Relaxed structures: R-3m BaSiF6(11-20) on P-4m2 CdZnTe2(100) [zincblende (110)]

4 cells of BaSiF6(11-20) on 4 of CdZnTe2(100), with [2-201] along [010]; the film is strained by +4.1% and −4.9% in the plane and +0.2% along its normal. The learned potential PET-MAD placed the film on the substrate, for up to three pairs of terminations. DFT then relaxed up to 6 Å on each side of the interface, with the rest of the substrate held and the rest of the film rigid, and the same atoms of each slab alone.

The interface (24 Ba, 20 Cd, 144 F, 24 Si, 40 Te and 20 Zn atoms), relaxed in r2SCAN+rVV10:
272
Lattice="-8.861 0 0 -4.4305 -12.7613 0 0 0 57.6" pbc="T T F"
Te -8.863 -11.117 7.201
Te -4.432 -11.117 7.201
Te -8.863 -4.736 7.201
Te -4.432 -4.736 7.201
Zn -11.08 -9.983 7.99
Zn -6.649 -9.983 7.99
Zn -6.649 -3.603 7.99
Zn -2.219 -3.603 7.99
Cd -8.86 -12.674 9.545
Cd -4.429 -12.674 9.545
Cd -8.86 -6.293 9.545
Cd -4.429 -6.293 9.545
Te -11.077 -8.044 9.714
Te -6.646 -8.044 9.714
Te -6.646 -1.663 9.714
Te -2.216 -1.663 9.714
Te -8.861 -11.034 11.87
Te -4.431 -11.034 11.87
Zn -11.076 -9.571 11.87
Zn -6.646 -9.571 11.87
Te -8.861 -4.653 11.87
Te -4.431 -4.653 11.87
Zn -6.646 -3.19 11.87
Zn -2.215 -3.19 11.87
Te -11.076 -8.108 14.085
Te -6.646 -8.108 14.085
Cd -8.861 -6.381 14.085
Cd -4.431 -6.381 14.085
Te -6.646 -1.727 14.085
Te -2.215 -1.727 14.085
Cd -4.431 0 14.085
Cd 0 0 14.085
Te -8.861 -11.034 16.3
Te -4.431 -11.034 16.3
Zn -11.076 -9.571 16.3
Zn -6.646 -9.571 16.3
Te -8.861 -4.653 16.3
Te -4.431 -4.653 16.3
Zn -6.646 -3.19 16.3
Zn -2.215 -3.19 16.3
Te -11.076 -8.108 18.515
Te -6.646 -8.108 18.515
Cd -8.861 -6.381 18.515
Cd -4.431 -6.381 18.515
Te -6.646 -1.727 18.515
Te -2.215 -1.727 18.515
Cd -4.431 0 18.515
Cd 0 0 18.515
Te -8.861 -11.034 20.731
Te -4.431 -11.034 20.731
Zn -11.076 -9.571 20.731
Zn -6.646 -9.571 20.731
Te -8.861 -4.653 20.731
Te -4.431 -4.653 20.731
Zn -6.646 -3.19 20.731
Zn -2.215 -3.19 20.731
Cd -13.264 -12.752 22.939
Cd -8.885 -12.755 22.944
Te -6.624 -8.127 22.94
Cd -8.84 -6.407 22.915
Cd -4.403 -6.387 22.938
Te -2.213 -1.704 22.913
Te -11.053 -8.127 22.977
Te -6.642 -1.755 22.967
Te -4.396 -10.963 25.132
Te -8.824 -4.67 25.128
Zn -2.152 -3.154 25.128
Te -8.89 -11.074 25.205
Zn -6.699 -9.568 25.18
Te -4.377 -4.676 25.185
Zn -6.604 -3.227 25.203
Zn -11.032 -9.493 25.295
Cd -8.712 -0.424 26.709
Cd -4.52 -6.871 26.871
Cd -4.346 -0.476 26.947
Cd -8.853 -6.714 26.962
Te -2.052 -1.893 27.384
Te -6.725 -8.365 27.471
Te -6.583 -1.967 27.5
Te -11.083 -8.19 27.597
F -8.206 -6.426 29.982
F -10.914 -10.497 30.089
F -4.804 -9.635 30.114
F -5.337 -7.247 30.13
F -8.758 -4.075 30.054
F -5.898 -0.079 30.107
F -2.683 -3.28 30.169
F -3.257 -0.879 30.183
F -12.302 -12.157 31.237
Si -10.64 -11.663 31.236
F -6.744 -8.921 31.23
F -10.111 -5.756 31.22
Si -8.455 -5.271 31.165
F -6.794 -4.806 31.161
F -1.264 -1.594 31.248
F -8.98 -11.173 31.264
Ba -9.55 -8.474 31.288
Si -5.086 -8.46 31.251
F -3.43 -7.986 31.313
Ba -7.329 -2.096 31.309
Si -2.921 -2.075 31.292
Ba -6.212 -11.647 31.375
Ba -3.998 -5.267 31.398
F -4.577 -2.547 31.354
F -8.127 -6.433 32.369
F -8.727 -4.157 32.43
F -10.961 -10.515 32.458
F -4.806 -9.615 32.478
F -5.412 -7.322 32.483
F -2.571 -3.211 32.518
F -3.192 -0.93 32.525
F -5.918 -0.038 32.472
F -4.894 -12.101 33.676
F -7.535 -11.215 33.678
F -8.216 -8.915 33.673
F -10.852 -8.016 33.669
F -2.67 -5.719 33.678
F -5.356 -4.833 33.665
F -6.032 -2.539 33.685
F -8.653 -1.641 33.668
Ba -12.303 -10.062 34.834
Ba -6.783 -6.877 34.825
Ba -10.083 -3.684 34.841
Ba -4.567 -0.495 34.844
F -11.8 -12.734 34.86
F -9.499 -10.585 34.861
Si -7.88 -10.066 34.864
F -6.262 -9.541 34.86
F -3.955 -7.39 34.851
Si -11.195 -6.876 34.864
F -9.574 -6.353 34.852
F -7.291 -4.211 34.864
Si -5.672 -3.685 34.867
F -4.054 -3.168 34.855
F -1.744 -1.014 34.873
Si -8.987 -0.495 34.864
F -7.532 -11.213 36.045
F -10.855 -8.023 36.045
F -5.316 -4.832 36.045
F -8.639 -1.642 36.045
F -4.899 -12.114 36.051
F -8.222 -8.923 36.051
F -2.684 -5.733 36.051
F -6.007 -2.543 36.051
F -10.982 -10.521 37.231
F -4.761 -9.617 37.241
F -5.444 -7.33 37.231
F -8.084 -6.427 37.241
F -8.767 -4.14 37.231
F -2.546 -3.236 37.241
F -3.229 -0.95 37.231
F -5.868 -0.046 37.241
F -12.274 -12.162 38.427
Si -10.644 -11.661 38.428
Ba -6.22 -11.658 38.429
F -9.019 -11.143 38.435
F -6.735 -8.972 38.427
Ba -9.542 -8.468 38.429
Si -5.106 -8.47 38.428
F -3.481 -7.953 38.435
F -10.058 -5.781 38.427
Si -8.429 -5.28 38.428
Ba -4.004 -5.278 38.429
F -6.804 -4.763 38.435
F -4.52 -2.591 38.427
Ba -7.327 -2.087 38.429
Si -2.89 -2.09 38.428
F -1.266 -1.572 38.435
F -10.991 -10.518 39.623
F -4.763 -9.618 39.618
F -5.453 -7.328 39.623
F -8.086 -6.427 39.618
F -8.776 -4.138 39.623
F -2.547 -3.237 39.618
F -3.237 -0.947 39.623
F -5.87 -0.047 39.618
F -4.891 -12.116 40.803
F -7.53 -11.212 40.813
F -8.214 -8.926 40.803
F -10.853 -8.022 40.813
F -2.675 -5.735 40.803
F -5.314 -4.831 40.813
F -5.998 -2.545 40.803
F -8.637 -1.641 40.813
F -11.788 -12.738 42.008
F -9.504 -10.567 41.999
Ba -12.311 -10.063 42.001
Si -7.875 -10.065 42
F -6.25 -9.548 42.008
F -3.966 -7.376 41.999
Si -11.198 -6.875 42
Ba -6.773 -6.873 42.001
F -9.573 -6.358 42.008
F -7.289 -4.186 41.999
Ba -10.096 -3.683 42.001
Si -5.66 -3.685 42
F -4.035 -3.167 42.008
F -1.751 -0.996 41.999
Si -8.983 -0.494 42
Ba -4.558 -0.492 42.001
F -4.899 -12.114 43.195
F -7.532 -11.213 43.19
F -8.222 -8.923 43.195
F -10.855 -8.023 43.19
F -2.684 -5.733 43.195
F -5.316 -4.832 43.19
F -6.007 -2.543 43.195
F -8.639 -1.642 43.19
F -10.982 -10.521 44.375
F -4.761 -9.617 44.385
F -5.444 -7.33 44.375
F -8.084 -6.427 44.385
F -8.767 -4.14 44.375
F -2.545 -3.236 44.385
F -3.229 -0.95 44.375
F -5.868 -0.046 44.385
F -12.268 -12.177 45.571
Si -10.647 -11.662 45.564
Ba -6.219 -11.661 45.615
F -9.026 -11.145 45.584
F -6.73 -8.986 45.571
Ba -9.542 -8.471 45.615
Si -5.109 -8.471 45.564
F -3.488 -7.955 45.584
F -10.053 -5.796 45.571
Si -8.432 -5.281 45.564
Ba -4.003 -5.28 45.615
F -6.811 -4.764 45.584
F -4.515 -2.606 45.571
Ba -7.326 -2.09 45.615
Si -2.894 -2.091 45.564
F -1.273 -1.574 45.584
F -10.99 -10.508 46.753
F -4.78 -9.616 46.765
F -5.452 -7.318 46.753
F -8.102 -6.425 46.765
F -8.775 -4.128 46.753
F -2.564 -3.235 46.765
F -3.237 -0.937 46.753
F -5.887 -0.045 46.765
F -4.854 -12.124 48.014
F -7.568 -11.212 48.022
F -8.177 -8.934 48.014
F -10.891 -8.021 48.022
F -2.639 -5.743 48.014
F -5.353 -4.831 48.022
F -5.961 -2.553 48.014
F -8.676 -1.641 48.022
Ba -12.311 -10.072 49.097
Ba -6.773 -6.881 49.097
Ba -10.096 -3.691 49.097
Ba -4.558 -0.501 49.097
F -9.545 -10.539 49.216
F -6.214 -9.602 49.234
F -4.007 -7.349 49.216
F -9.537 -6.411 49.234
F -7.33 -4.158 49.216
F -3.999 -3.221 49.234
F -1.792 -0.968 49.216
F -7.322 -0.031 49.234
Si -7.88 -10.071 49.258
Si -11.203 -6.88 49.258
Si -5.664 -3.69 49.258
Si -8.987 -0.5 49.258
F -4.819 -12.07 50.385
F -7.629 -11.257 50.392
F -8.142 -8.88 50.385
F -10.952 -8.066 50.392
F -2.604 -5.689 50.385
F -5.413 -4.876 50.392
F -5.927 -2.499 50.385
F -8.736 -1.686 50.392

The strained slab of R-3m BaSiF6(11-20) alone (24 Ba, 144 F and 24 Si atoms), relaxed in r2SCAN+rVV10:
192
Lattice="-8.861 0 0 -4.4305 -12.7613 0 0 0 33.6" pbc="T T F"
F -10.9 -10.473 6.673
F -4.834 -9.662 6.67
F -5.366 -7.282 6.674
F -8.152 -6.471 6.675
F -8.682 -4.095 6.675
F -2.621 -3.28 6.67
F -3.147 -0.902 6.673
F -5.936 -0.093 6.672
F -12.298 -12.135 7.842
Si -10.634 -11.664 7.8
F -8.972 -11.191 7.835
F -6.76 -8.944 7.835
Si -5.096 -8.472 7.8
F -3.434 -8.001 7.844
F -10.082 -5.754 7.84
Si -8.419 -5.282 7.804
F -6.757 -4.811 7.831
F -4.544 -2.565 7.839
Si -2.881 -2.091 7.802
F -1.218 -1.62 7.844
Ba -6.203 -11.662 7.947
Ba -9.527 -8.473 7.947
Ba -3.988 -5.282 7.947
Ba -7.311 -2.092 7.948
F -10.943 -10.525 9.039
F -4.785 -9.611 9.039
F -5.402 -7.335 9.04
F -8.106 -6.427 9.038
F -8.734 -4.138 9.037
F -2.57 -3.232 9.038
F -3.19 -0.951 9.039
F -5.896 -0.04 9.04
F -4.882 -12.109 10.26
F -7.525 -11.213 10.256
F -8.205 -8.919 10.26
F -10.852 -8.024 10.256
F -2.667 -5.728 10.261
F -5.309 -4.836 10.259
F -5.989 -2.535 10.262
F -8.635 -1.643 10.256
F -11.786 -12.74 11.446
F -9.484 -10.585 11.448
Ba -12.296 -10.068 11.413
F -6.248 -9.551 11.449
F -3.945 -7.397 11.44
Ba -6.757 -6.879 11.413
F -9.569 -6.358 11.446
F -7.269 -4.208 11.442
Ba -10.081 -3.687 11.413
F -4.033 -3.167 11.443
F -1.73 -1.015 11.444
Ba -4.542 -0.496 11.413
Si -7.865 -10.068 11.453
Si -11.188 -6.878 11.453
Si -5.651 -3.688 11.453
Si -8.973 -0.497 11.453
F -4.887 -12.116 12.637
F -7.52 -11.215 12.632
F -8.21 -8.926 12.637
F -10.842 -8.025 12.632
F -2.671 -5.736 12.637
F -5.304 -4.835 12.632
F -5.994 -2.545 12.637
F -8.627 -1.645 12.632
F -10.97 -10.523 13.817
F -4.749 -9.619 13.827
F -5.432 -7.333 13.817
F -8.071 -6.429 13.827
F -8.755 -4.143 13.817
F -2.533 -3.239 13.827
F -3.217 -0.952 13.817
F -5.856 -0.049 13.827
F -12.261 -12.164 15.014
Si -10.632 -11.663 15.014
Ba -6.207 -11.661 15.015
F -9.007 -11.146 15.022
F -6.723 -8.974 15.014
Ba -9.53 -8.47 15.015
Si -5.094 -8.473 15.014
F -3.469 -7.955 15.022
F -10.046 -5.784 15.014
Si -8.416 -5.282 15.014
Ba -3.992 -5.28 15.015
F -6.792 -4.765 15.022
F -4.508 -2.594 15.014
Ba -7.315 -2.09 15.015
Si -2.878 -2.092 15.014
F -1.254 -1.575 15.022
F -10.979 -10.521 16.209
F -4.751 -9.62 16.204
F -5.441 -7.331 16.209
F -8.073 -6.43 16.204
F -8.764 -4.14 16.209
F -2.535 -3.24 16.204
F -3.225 -0.95 16.209
F -5.858 -0.049 16.204
F -4.878 -12.118 17.389
F -7.518 -11.215 17.399
F -8.201 -8.928 17.389
F -10.841 -8.024 17.399
F -2.663 -5.738 17.389
F -5.302 -4.834 17.399
F -5.986 -2.548 17.389
F -8.625 -1.644 17.399
F -11.776 -12.741 18.594
F -9.492 -10.569 18.586
Ba -12.299 -10.066 18.587
Si -7.863 -10.068 18.587
F -6.238 -9.55 18.594
F -3.954 -7.379 18.586
Si -11.185 -6.877 18.587
Ba -6.761 -6.875 18.587
F -9.561 -6.36 18.594
F -7.277 -4.189 18.586
Ba -10.084 -3.685 18.587
Si -5.647 -3.687 18.587
F -4.023 -3.17 18.594
F -1.739 -0.998 18.586
Si -8.97 -0.497 18.587
Ba -4.546 -0.495 18.587
F -4.887 -12.116 19.782
F -7.52 -11.215 19.776
F -8.21 -8.926 19.782
F -10.842 -8.025 19.776
F -2.671 -5.736 19.782
F -5.304 -4.835 19.776
F -5.994 -2.545 19.782
F -8.627 -1.645 19.776
F -10.97 -10.523 20.962
F -4.749 -9.619 20.972
F -5.432 -7.333 20.962
F -8.071 -6.429 20.972
F -8.755 -4.143 20.962
F -2.533 -3.239 20.972
F -3.217 -0.952 20.962
F -5.856 -0.049 20.972
F -12.256 -12.179 22.157
Si -10.635 -11.664 22.151
Ba -6.207 -11.664 22.201
F -9.014 -11.148 22.17
F -6.718 -8.989 22.157
Ba -9.529 -8.473 22.201
Si -5.097 -8.474 22.151
F -3.476 -7.957 22.17
F -10.041 -5.798 22.157
Si -8.42 -5.283 22.151
Ba -3.991 -5.283 22.201
F -6.799 -4.767 22.17
F -4.503 -2.608 22.157
Ba -7.314 -2.093 22.201
Si -2.882 -2.093 22.151
F -1.261 -1.577 22.17
F -10.978 -10.511 23.339
F -5.44 -7.32 23.339
F -8.763 -4.13 23.339
F -3.225 -0.94 23.339
F -4.767 -9.618 23.351
F -8.09 -6.428 23.351
F -2.552 -3.238 23.351
F -5.875 -0.047 23.351
F -4.842 -12.126 24.6
F -7.556 -11.214 24.608
F -8.165 -8.936 24.6
F -10.879 -8.024 24.608
F -2.626 -5.746 24.6
F -5.34 -4.833 24.608
F -5.949 -2.555 24.6
F -8.663 -1.643 24.608
Ba -12.299 -10.074 25.684
Ba -6.761 -6.884 25.684
Ba -10.084 -3.694 25.684
Ba -4.545 -0.503 25.684
F -9.533 -10.541 25.802
Si -7.867 -10.073 25.845
F -6.202 -9.604 25.82
F -3.995 -7.351 25.802
Si -11.19 -6.883 25.845
F -9.525 -6.414 25.82
F -7.318 -4.161 25.802
Si -5.652 -3.693 25.845
F -3.987 -3.224 25.82
F -1.78 -0.97 25.802
Si -8.975 -0.502 25.845
F -7.309 -0.033 25.82
F -4.807 -12.072 26.971
F -7.617 -11.259 26.979
F -8.13 -8.882 26.971
F -10.939 -8.069 26.979
F -2.592 -5.692 26.971
F -5.401 -4.878 26.979
F -5.915 -2.501 26.971
F -8.724 -1.688 26.979

The interface (24 Ba, 20 Cd, 144 F, 24 Si, 40 Te and 20 Zn atoms), relaxed in r2SCAN+rVV10:
272
Lattice="-8.861 0 0 -4.4305 -12.7613 0 0 0 57.6" pbc="T T F"
Te -11.08 -8.296 7.218
Te -6.65 -8.296 7.218
Te -6.65 -1.916 7.218
Te -2.219 -1.916 7.218
Cd -8.865 -6.842 7.937
Cd -4.434 -6.842 7.937
Cd -8.865 -0.461 7.937
Cd -4.434 -0.461 7.937
Zn -11.079 -9.532 9.524
Zn -6.648 -9.532 9.524
Zn -6.648 -3.151 9.524
Zn -2.218 -3.151 9.524
Te -8.864 -11.014 9.583
Te -4.434 -11.014 9.583
Te -8.864 -4.633 9.583
Te -4.434 -4.633 9.583
Te -11.076 -8.108 11.787
Te -6.646 -8.108 11.787
Cd -8.861 -6.381 11.787
Cd -4.431 -6.381 11.787
Te -6.646 -1.727 11.787
Te -2.215 -1.727 11.787
Cd -4.431 0 11.787
Cd 0 0 11.787
Te -8.861 -11.034 14.003
Te -4.431 -11.034 14.003
Zn -11.076 -9.571 14.003
Zn -6.646 -9.571 14.003
Te -8.861 -4.653 14.003
Te -4.431 -4.653 14.003
Zn -6.646 -3.19 14.003
Zn -2.215 -3.19 14.003
Te -11.076 -8.108 16.218
Te -6.646 -8.108 16.218
Cd -8.861 -6.381 16.218
Cd -4.431 -6.381 16.218
Te -6.646 -1.727 16.218
Te -2.215 -1.727 16.218
Cd -4.431 0 16.218
Cd 0 0 16.218
Te -8.861 -11.034 18.433
Te -4.431 -11.034 18.433
Zn -11.076 -9.571 18.433
Zn -6.646 -9.571 18.433
Te -8.861 -4.653 18.433
Te -4.431 -4.653 18.433
Zn -6.646 -3.19 18.433
Zn -2.215 -3.19 18.433
Te -11.076 -8.108 20.648
Te -6.646 -8.108 20.648
Cd -8.861 -6.381 20.648
Cd -4.431 -6.381 20.648
Te -6.646 -1.727 20.648
Te -2.215 -1.727 20.648
Cd -4.431 0 20.648
Cd 0 0 20.648
Zn -11.088 -9.605 22.815
Zn -6.631 -9.596 22.828
Zn -6.679 -3.22 22.829
Zn -2.226 -3.227 22.816
Te -8.861 -11.053 22.87
Te -4.428 -11.086 22.927
Te -8.88 -4.7 22.903
Te -4.456 -4.68 22.902
Te -6.654 -8.079 25.015
Te -11.106 -8.048 24.963
Te -2.21 -1.689 24.982
Te -6.692 -1.762 25.052
Cd -4.487 -0.015 25.112
Cd -8.873 -6.357 25.217
Cd -4.441 -6.313 25.231
Cd -4.429 -12.728 25.27
Zn -6.787 -10.057 26.696
Zn -11.164 -9.944 26.709
Zn -2.154 -3.63 26.686
Zn -6.597 -3.672 26.841
Te -9.006 -11.194 27.388
Te -4.514 -11.051 27.536
Te -8.845 -4.806 27.546
Te -4.334 -4.74 27.546
F -11.287 -9.19 30.07
F -2.984 -6.816 30.072
F -5.838 -5.983 30.134
F -6.36 -3.601 30.117
F -9.116 -2.79 30.114
F -0.812 -0.439 30.134
F -7.934 -12.357 30.196
F -8.472 -9.965 30.188
F -4.378 -8.478 31.219
Si -11.58 -8.002 31.203
F -9.89 -11.643 31.275
Ba -12.701 -11.192 31.349
Si -8.232 -11.17 31.318
F -9.923 -7.527 31.259
F -7.728 -5.25 31.329
Ba -10.481 -4.815 31.337
Si -6.073 -4.782 31.262
F -4.415 -4.315 31.261
F -2.185 -2.106 31.285
Si -9.384 -1.617 31.259
F -7.724 -1.128 31.275
F -6.58 -10.684 31.381
Ba -7.147 -7.974 31.42
Ba -4.93 -1.595 31.392
F -11.279 -9.142 32.434
F -3.029 -6.867 32.442
F -8.58 -10.036 32.54
F -5.74 -5.91 32.499
F -6.356 -3.629 32.484
F -9.07 -2.759 32.483
F -0.828 -0.485 32.496
F -7.957 -12.307 32.556
F -11.368 -11.629 33.699
F -5.135 -10.729 33.706
F -5.83 -8.428 33.704
F -8.487 -7.54 33.696
F -9.171 -5.251 33.702
F -2.94 -4.347 33.69
F -3.622 -2.056 33.7
F -6.256 -1.157 33.695
F -9.42 -12.257 34.902
F -7.107 -10.098 34.863
Ba -9.939 -9.584 34.864
Si -5.489 -9.584 34.894
F -3.867 -9.063 34.895
F -10.439 -6.909 34.903
Si -8.818 -6.394 34.894
Ba -4.377 -6.393 34.855
F -7.199 -5.874 34.882
F -4.902 -3.723 34.889
Ba -7.716 -3.204 34.856
Si -3.282 -3.205 34.892
F -1.661 -2.69 34.889
F -8.225 -0.532 34.879
Si -6.604 -0.015 34.894
Ba -2.166 -0.014 34.873
F -11.379 -11.633 36.078
F -5.151 -10.733 36.073
F -5.841 -8.443 36.078
F -8.474 -7.542 36.073
F -9.164 -5.253 36.078
F -2.936 -4.352 36.073
F -3.626 -2.062 36.078
F -6.258 -1.162 36.073
F -7.918 -12.327 37.268
F -8.602 -10.041 37.258
F -11.241 -9.137 37.268
F -3.063 -6.85 37.258
F -5.703 -5.946 37.268
F -6.386 -3.66 37.258
F -9.026 -2.756 37.268
F -0.848 -0.47 37.258
F -9.893 -11.682 38.454
Ba -12.7 -11.178 38.456
Si -8.263 -11.18 38.455
F -6.638 -10.663 38.463
F -4.354 -8.491 38.454
Si -11.586 -7.99 38.455
Ba -7.161 -7.988 38.456
F -9.961 -7.473 38.463
F -7.677 -5.301 38.454
Ba -10.484 -4.798 38.456
Si -6.048 -4.8 38.455
F -4.423 -4.282 38.463
F -2.139 -2.111 38.454
Si -9.371 -1.609 38.455
Ba -4.946 -1.607 38.456
F -7.746 -1.092 38.463
F -7.92 -12.328 39.645
F -11.243 -9.137 39.645
F -5.705 -5.947 39.645
F -9.028 -2.757 39.645
F -8.61 -10.038 39.65
F -3.072 -6.848 39.65
F -6.395 -3.658 39.65
F -0.857 -0.467 39.65
F -11.371 -11.636 40.83
F -5.149 -10.732 40.841
F -5.833 -8.445 40.83
F -8.472 -7.542 40.841
F -9.155 -5.255 40.83
F -2.934 -4.351 40.841
F -3.617 -2.065 40.83
F -6.256 -1.161 40.841
F -9.408 -12.258 42.035
F -7.124 -10.086 42.027
Ba -9.931 -9.583 42.028
Si -5.494 -9.585 42.028
F -3.869 -9.068 42.035
F -10.446 -6.896 42.027
Si -8.817 -6.395 42.028
Ba -4.392 -6.393 42.028
F -7.192 -5.878 42.035
F -4.908 -3.706 42.027
Ba -7.715 -3.202 42.028
Si -3.279 -3.204 42.028
F -1.654 -2.687 42.035
F -8.231 -0.515 42.027
Si -6.601 -0.014 42.028
Ba -2.177 -0.012 42.028
F -11.379 -11.633 43.222
F -5.151 -10.733 43.217
F -5.841 -8.443 43.222
F -8.474 -7.542 43.217
F -9.164 -5.253 43.222
F -2.936 -4.352 43.217
F -3.626 -2.062 43.222
F -6.258 -1.162 43.217
F -7.918 -12.327 44.413
F -8.602 -10.041 44.403
F -11.241 -9.137 44.413
F -3.063 -6.85 44.403
F -5.703 -5.946 44.413
F -6.386 -3.66 44.403
F -9.026 -2.756 44.413
F -0.848 -0.47 44.403
F -9.887 -11.696 45.598
Ba -12.699 -11.181 45.642
Si -8.266 -11.181 45.591
F -6.645 -10.665 45.612
F -4.349 -8.506 45.598
Si -11.589 -7.991 45.591
Ba -7.161 -7.991 45.642
F -9.968 -7.474 45.612
F -7.672 -5.316 45.598
Ba -10.484 -4.8 45.642
Si -6.051 -4.801 45.591
F -4.43 -4.284 45.612
F -2.134 -2.125 45.598
Si -9.374 -1.61 45.591
Ba -4.946 -1.61 45.642
F -7.753 -1.094 45.612
F -7.937 -12.326 46.792
F -8.609 -10.028 46.78
F -11.26 -9.136 46.792
F -3.071 -6.838 46.78
F -5.722 -5.945 46.792
F -6.394 -3.647 46.78
F -9.044 -2.755 46.792
F -0.856 -0.457 46.78
F -11.334 -11.643 48.041
F -5.187 -10.731 48.049
F -5.796 -8.453 48.041
F -8.51 -7.541 48.049
F -9.119 -5.263 48.041
F -2.972 -4.351 48.049
F -3.581 -2.073 48.041
F -6.295 -1.161 48.049
Ba -9.93 -9.591 49.125
Ba -4.392 -6.401 49.125
Ba -7.715 -3.211 49.125
Ba -2.177 -0.021 49.125
F -7.164 -10.059 49.243
F -10.487 -6.868 49.243
F -4.949 -3.678 49.243
F -8.272 -0.488 49.243
F -9.371 -12.312 49.261
Si -5.499 -9.591 49.286
F -3.833 -9.121 49.261
Si -8.822 -6.4 49.286
F -7.156 -5.931 49.261
Si -3.284 -3.21 49.286
F -1.618 -2.741 49.261
Si -6.606 -0.02 49.286
F -11.299 -11.59 50.412
F -5.248 -10.776 50.419
F -5.761 -8.399 50.412
F -8.571 -7.586 50.419
F -9.084 -5.209 50.412
F -3.033 -4.396 50.419
F -3.546 -2.019 50.412
F -6.355 -1.205 50.419
